Relaxed crystal structures

Cr2RhO4 (Fd-3m), relaxed in r2SCAN:
{"group": "Fd-3m", "origin": 2, "cell": {"a": 8.512}, "sites": [["Rh", "8a", 0.125, 0.125, 0.125], ["Cr", "16d", 0.5, 0.5, 0.5], ["O", "32e", 0.2675, 0.2675, 0.2675]]}

Mn2CrN4 (Fd-3m), relaxed in r2SCAN:
{"group": "Fd-3m", "origin": 2, "cell": {"a": 8.163}, "sites": [["Cr", "8a", 0.125, 0.125, 0.125], ["Mn", "16d", 0.5, 0.5, 0.5], ["N", "32e", 0.256, 0.256, 0.256]]}

FeCr2O4 (Fd-3m), relaxed in r2SCAN:
{"group": "Fd-3m", "origin": 2, "cell": {"a": 8.357}, "sites": [["Fe", "8a", 0.125, 0.125, 0.125], ["Cr", "16d", 0.5, 0.5, 0.5], ["O", "32e", 0.262, 0.262, 0.262]]}

Cr2RhS4 (Fd-3m), relaxed in r2SCAN:
{"group": "Fd-3m", "origin": 2, "cell": {"a": 9.944}, "sites": [["Rh", "8a", 0.125, 0.125, 0.125], ["Cr", "16d", 0.5, 0.5, 0.5], ["S", "32e", 0.2601, 0.2601, 0.2601]]}
